Relaxed crystal structures

Ge5Sb2Te5 (P3m1), relaxed in r2SCAN+D4:
{"group": "P3m1", "cell": {"a": 4.186, "c": 22.536}, "sites": [["Sb", "1a", 0, 0, 0], ["Sb", "1b", "1/3", "2/3", 0.07], ["Ge", "1c", "2/3", "1/3", 0.1607], ["Te", "1a", 0, 0, 0.2234], ["Ge", "1b", "1/3", "2/3", 0.3237], ["Te", "1c", "2/3", "1/3", 0.3871], ["Ge", "1a", 0, 0, 0.4879], ["Te", "1b", "1/3", "2/3", 0.5513], ["Ge", "1c", "2/3", "1/3", 0.6522], ["Te", "1a", 0, 0, 0.7154], ["Ge", "1b", "1/3", "2/3", 0.8166], ["Te", "1c", "2/3", "1/3", 0.8795]]}

Ge4SbTe5 (I4/m), relaxed in r2SCAN+D4:
{"group": "I4/m", "cell": {"a": 9.477, "c": 6.025}, "sites": [["Sb", "2a", 0, 0, 0], ["Ge", "8h", 0.1986, 0.3977, 0], ["Te", "2b", 0, 0, 0.5], ["Te", "8h", 0.3073, 0.1018, 0]]}

Ge5Sb2Te5 (P3m1), relaxed in r2SCAN+D4:
{"group": "P3m1", "cell": {"a": 4.214, "c": 21.505}, "sites": [["Sb", "1a", 0, 0, 0], ["Ge", "1b", "1/3", "2/3", 0.076], ["Te", "1c", "2/3", "1/3", 0.1579], ["Ge", "1a", 0, 0, 0.2343], ["Te", "1b", "1/3", "2/3", 0.3156], ["Sb", "1c", "2/3", "1/3", 0.4072], ["Te", "1a", 0, 0, 0.4894], ["Ge", "1b", "1/3", "2/3", 0.5923], ["Te", "1c", "2/3", "1/3", 0.6591], ["Ge", "1a", 0, 0, 0.7635], ["Te", "1b", "1/3", "2/3", 0.8295], ["Ge", "1c", "2/3", "1/3", 0.9355]]}

Ge5Sb2Te5 (Cm), relaxed in r2SCAN+D4:
{"group": "Cm", "cell": {"a": 21.949, "b": 4.226, "c": 7.641, "beta": 109.27}, "sites": [["Sb", "2a", 0, 0, 0.99], ["Ge", "2a", 0.3369, 0, 0.0229], ["Ge", "2a", 0.6783, 0, 0.0382], ["Te", "2a", 0.5909, 0, 0.2265], ["Te", "2a", 0.9174, 0, 0.2172], ["Sb", "2a", 0.2564, 0, 0.2337], ["Ge", "2a", 0.1737, 0, 0.5112], ["Ge", "2a", 0.5096, 0, 0.5214], ["Ge", "2a", 0.8245, 0, 0.4868], ["Te", "2a", 0.7515, 0, 0.7131], ["Te", "2a", 0.0893, 0, 0.7179], ["Te", "2a", 0.42, 0, 0.7112]]}

Ge5Sb2Te5 (Cm), relaxed in r2SCAN+D4:
{"group": "Cm", "cell": {"a": 21.848, "b": 4.186, "c": 7.826, "beta": 107.67}, "sites": [["Sb", "2a", 0, 0, 0.995], ["Ge", "2a", 0.3256, 0, -0.0255], ["Ge", "2a", 0.6602, 0, -0.0156], ["Sb", "2a", 0.5792, 0, 0.2004], ["Te", "2a", 0.9003, 0, 0.1765], ["Te", "2a", 0.2368, 0, 0.1682], ["Ge", "2a", 0.1616, 0, 0.4846], ["Ge", "2a", 0.4962, 0, 0.476], ["Ge", "2a", 0.8265, 0, 0.4758], ["Te", "2a", 0.7376, 0, 0.6737], ["Te", "2a", 0.0714, 0, 0.6721], ["Te", "2a", 0.4021, 0, 0.6625]]}

Ge3SbTe2 (R3m), relaxed in r2SCAN+D4:
{"group": "R3m", "cell": {"a": 4.15, "c": 67.693}, "sites": [["Sb", "3a", 0, 0, 0], ["Ge", "3a", 0, 0, 0.3508], ["Ge", "3a", 0, 0, 0.3869], ["Sb", "3a", 0, 0, 0.7379], ["Ge", "3a", 0, 0, 0.1026], ["Te", "3a", 0, 0, 0.457], ["Ge", "3a", 0, 0, 0.8244], ["Te", "3a", 0, 0, 0.1789], ["Ge", "3a", 0, 0, 0.5465], ["Te", "3a", 0, 0, 0.901], ["Ge", "3a", 0, 0, 0.2687], ["Te", "3a", 0, 0, 0.6231]]}

Ge5Sb2Te5 (Cm), relaxed in r2SCAN+D4:
{"group": "Cm", "cell": {"a": 14.322, "b": 4.188, "c": 12.217, "beta": 110.57}, "sites": [["Sb", "2a", 0.996, 0, 0.994], ["Ge", "2a", -0.0113, 0, 0.4909], ["Ge", "2a", 0.3222, 0, 0.1641], ["Ge", "2a", 0.317, 0, 0.6567], ["Ge", "2a", 0.655, 0, 0.319], ["Ge", "2a", 0.6495, 0, 0.8222], ["Te", "2a", 0.9634, 0, 0.2203], ["Te", "2a", 0.9573, 0, 0.7082], ["Te", "2a", 0.2943, 0, 0.377], ["Te", "2a", 0.2867, 0, 0.8696], ["Te", "2a", 0.6265, 0, 0.5397], ["Sb", "2a", 0.6421, 0, 0.0483]]}

Ge5Sb2Te5 (Cm), relaxed in r2SCAN+D4:
{"group": "Cm", "cell": {"a": 23.423, "b": 4.179, "c": 7.296, "beta": 107.42}, "sites": [["Sb", "2a", 0.002, 0, 0.002], ["Ge", "2a", 0.1657, 0, 0.4878], ["Ge", "2a", 0.3299, 0, -0.0157], ["Ge", "2a", 0.4992, 0, 0.4807], ["Ge", "2a", 0.663, 0, -0.0057], ["Ge", "2a", 0.8278, 0, 0.4869], ["Te", "2a", 0.0642, 0, 0.7042], ["Te", "2a", 0.228, 0, 0.2136], ["Te", "2a", 0.3915, 0, 0.7078], ["Sb", "2a", 0.571, 0, 0.2369], ["Te", "2a", 0.7282, 0, 0.7146], ["Te", "2a", 0.8941, 0, 0.2139]]}

Ge5Sb2Te5 (Pm), relaxed in r2SCAN+D4:
{"group": "Pm", "cell": {"a": 4.471, "b": 4.191, "c": 18.246, "beta": 93.93}, "sites": [["Sb", "1a", 0.01, 0, 0.994], ["Sb", "1b", 0.571, 0.5, 0.9851], ["Ge", "1b", 0.548, 0.5, 0.161], ["Te", "1a", 0.1298, 0, 0.1562], ["Ge", "1a", 0.0539, 0, 0.3305], ["Te", "1b", 0.6383, 0.5, 0.3182], ["Ge", "1b", 0.5547, 0.5, 0.4957], ["Te", "1a", 0.1351, 0, 0.4855], ["Ge", "1a", 0.0436, 0, 0.6609], ["Te", "1b", 0.6291, 0.5, 0.6501], ["Ge", "1b", 0.5303, 0.5, 0.8315], ["Te", "1a", 0.1135, 0, 0.8164]]}

Ge5Sb2Te5 (Cm), relaxed in optB86b-vdW:
{"group": "Cm", "cell": {"a": 22.01, "b": 4.211, "c": 7.658, "beta": 108.58}, "sites": [["Sb", "2a", 0, 0, 0.99], ["Ge", "2a", 0.3261, 0, -0.0294], ["Ge", "2a", 0.6598, 0, -0.0197], ["Sb", "2a", 0.5803, 0, 0.2046], ["Te", "2a", 0.9026, 0, 0.1835], ["Te", "2a", 0.2384, 0, 0.1749], ["Ge", "2a", 0.1628, 0, 0.4811], ["Ge", "2a", 0.4957, 0, 0.4707], ["Ge", "2a", 0.8261, 0, 0.4703], ["Te", "2a", 0.7402, 0, 0.6808], ["Te", "2a", 0.0732, 0, 0.6763], ["Te", "2a", 0.4031, 0, 0.6667]]}

Ge5Sb2Te5 (P3m1), relaxed in optB86b-vdW:
{"group": "P3m1", "cell": {"a": 4.219, "c": 21.855}, "sites": [["Sb", "1a", 0, 0, 0], ["Sb", "1b", "1/3", "2/3", 0.0729], ["Ge", "1c", "2/3", "1/3", 0.1654], ["Te", "1a", 0, 0, 0.2315], ["Ge", "1b", "1/3", "2/3", 0.3279], ["Te", "1c", "2/3", "1/3", 0.3946], ["Ge", "1a", 0, 0, 0.4918], ["Te", "1b", "1/3", "2/3", 0.5585], ["Ge", "1c", "2/3", "1/3", 0.6559], ["Te", "1a", 0, 0, 0.7225], ["Ge", "1b", "1/3", "2/3", 0.82], ["Te", "1c", "2/3", "1/3", 0.8862]]}
